Relaxed crystal structures

Hf3Ga2 (P4/mbm), relaxed in r2SCAN:
{"group": "P4/mbm", "cell": {"a": 7.214, "c": 3.673}, "sites": [["Hf", "2a", 0, 0, 0], ["Hf", "4h", 0.1759, 0.6759, 0.5], ["Ga", "4g", 0.3762, 0.8762, 0]]}

Hf2Ga2Sn (Fdd2), relaxed in r2SCAN:
{"group": "Fdd2", "cell": {"a": 9.525, "b": 14.228, "c": 5.56}, "sites": [["Hf", "16b", 0.1889, 0.0505, 0], ["Ga", "16b", 0.1838, 0.1357, 0.4642], ["Sn", "8a", 0, 0, 0.6118]]}

YHf4TaGa4 (P4/m), relaxed in r2SCAN:
{"group": "P4/m", "cell": {"a": 7.277, "c": 3.684}, "sites": [["Y", "1a", 0, 0, 0], ["Ta", "1c", 0.5, 0.5, 0], ["Hf", "4k", 0.1981, 0.6586, 0.5], ["Ga", "4j", 0.3774, 0.8776, 0]]}

Hf3Ga2 (Cmmm), relaxed in r2SCAN:
{"group": "Cmmm", "cell": {"a": 4.032, "b": 14.288, "c": 3.355}, "sites": [["Hf", "2a", 0, 0, 0], ["Hf", "4j", 0, 0.3767, 0.5], ["Ga", "4i", 0, 0.1973, 0]]}

YHf4TaGa4 (Pm), relaxed in r2SCAN:
{"group": "Pm", "cell": {"a": 7.208, "b": 3.786, "c": 7.174, "beta": 89.73}, "sites": [["Hf", "1a", 0.997, 0, 0.005], ["Ta", "1a", 0.5068, 0, 0.4954], ["Y", "1b", 0.1821, 0.5, 0.673], ["Hf", "1b", 0.3375, 0.5, 0.1887], ["Hf", "1b", 0.8093, 0.5, 0.3325], ["Hf", "1b", 0.6711, 0.5, 0.8169], ["Ga", "1a", 0.3829, 0, 0.8835], ["Ga", "1a", 0.1223, 0, 0.3679], ["Ga", "1a", 0.6276, 0, 0.1265], ["Ga", "1a", 0.8672, 0, 0.6242]]}

Hf5TaGa4 (P4/m), relaxed in r2SCAN:
{"group": "P4/m", "cell": {"a": 7.131, "c": 3.667}, "sites": [["Hf", "1a", 0, 0, 0], ["Ta", "1c", 0.5, 0.5, 0], ["Hf", "4k", 0.1857, 0.6687, 0.5], ["Ga", "4j", 0.3747, 0.8763, 0]]}

Hf5Ga4Pb (Cmcm), relaxed in r2SCAN:
{"group": "Cmcm", "cell": {"a": 3.934, "b": 10.232, "c": 19.378}, "sites": [["Hf", "4c", 0, 0.1246, 0.25], ["Hf", "8f", 0, 0.1441, 0.0485], ["Hf", "8f", 0, 0.8532, 0.1397], ["Pb", "4c", 0, 0.3997, 0.25], ["Ga", "8f", 0, 0.4187, 0.0481], ["Ga", "8f", 0, 0.5854, 0.1465]]}

Hf5Ga4Pb (P4/m), relaxed in r2SCAN:
{"group": "P4/m", "cell": {"a": 7.133, "c": 3.788}, "sites": [["Pb", "1a", 0, 0, 0], ["Hf", "1c", 0.5, 0.5, 0], ["Hf", "4k", 0.178, 0.6758, 0.5], ["Ga", "4j", 0.3907, 0.8675, 0]]}

Hf5Ga4Pb (Pmmn), relaxed in r2SCAN:
{"group": "Pmmn", "origin": 2, "cell": {"a": 3.89, "b": 3.803, "c": 26.432}, "sites": [["Pb", "2a", 0.25, 0.25, 0.0377], ["Hf", "2a", 0.25, 0.25, 0.9159], ["Hf", "2a", 0.25, 0.25, 0.1554], ["Ga", "2a", 0.25, 0.25, 0.8147], ["Ga", "2b", 0.25, 0.75, 0.754], ["Hf", "2b", 0.25, 0.75, 0.2696], ["Hf", "2b", 0.25, 0.75, 0.6496], ["Ga", "2b", 0.25, 0.75, 0.3741], ["Ga", "2a", 0.25, 0.25, 0.4359], ["Hf", "2a", 0.25, 0.25, 0.5405]]}

ScHf4Ga4Sb (Pmmn), relaxed in r2SCAN:
{"group": "Pmmn", "origin": 2, "cell": {"a": 3.996, "b": 3.823, "c": 25.894}, "sites": [["Sb", "2a", 0.25, 0.25, 0.0506], ["Sc", "2a", 0.25, 0.25, 0.9347], ["Hf", "2a", 0.25, 0.25, 0.1613], ["Ga", "2a", 0.25, 0.25, 0.823], ["Ga", "2b", 0.25, 0.75, 0.7565], ["Hf", "2b", 0.25, 0.75, 0.265], ["Hf", "2b", 0.25, 0.75, 0.6502], ["Ga", "2b", 0.25, 0.75, 0.3718], ["Ga", "2a", 0.25, 0.25, 0.4355], ["Hf", "2a", 0.25, 0.25, 0.5421]]}

LuHf4Ga4As (Pmmn), relaxed in r2SCAN:
{"group": "Pmmn", "origin": 2, "cell": {"a": 3.956, "b": 3.807, "c": 25.664}, "sites": [["As", "2a", 0.25, 0.25, 0.0535], ["Lu", "2a", 0.25, 0.25, 0.9442], ["Hf", "2a", 0.25, 0.25, 0.1564], ["Ga", "2a", 0.25, 0.25, 0.8267], ["Ga", "2b", 0.25, 0.75, 0.7599], ["Hf", "2b", 0.25, 0.75, 0.2626], ["Hf", "2b", 0.25, 0.75, 0.6527], ["Ga", "2b", 0.25, 0.75, 0.3704], ["Ga", "2a", 0.25, 0.25, 0.4345], ["Hf", "2a", 0.25, 0.25, 0.5421]]}

YHf4Ga4As (Pmmn), relaxed in r2SCAN:
{"group": "Pmmn", "origin": 2, "cell": {"a": 3.988, "b": 3.829, "c": 25.783}, "sites": [["As", "2a", 0.25, 0.25, 0.056], ["Y", "2a", 0.25, 0.25, 0.9437], ["Hf", "2a", 0.25, 0.25, 0.1589], ["Ga", "2a", 0.25, 0.25, 0.8243], ["Ga", "2b", 0.25, 0.75, 0.7579], ["Hf", "2b", 0.25, 0.75, 0.264], ["Hf", "2b", 0.25, 0.75, 0.6511], ["Ga", "2b", 0.25, 0.75, 0.3712], ["Ga", "2a", 0.25, 0.25, 0.4352], ["Hf", "2a", 0.25, 0.25, 0.5422]]}
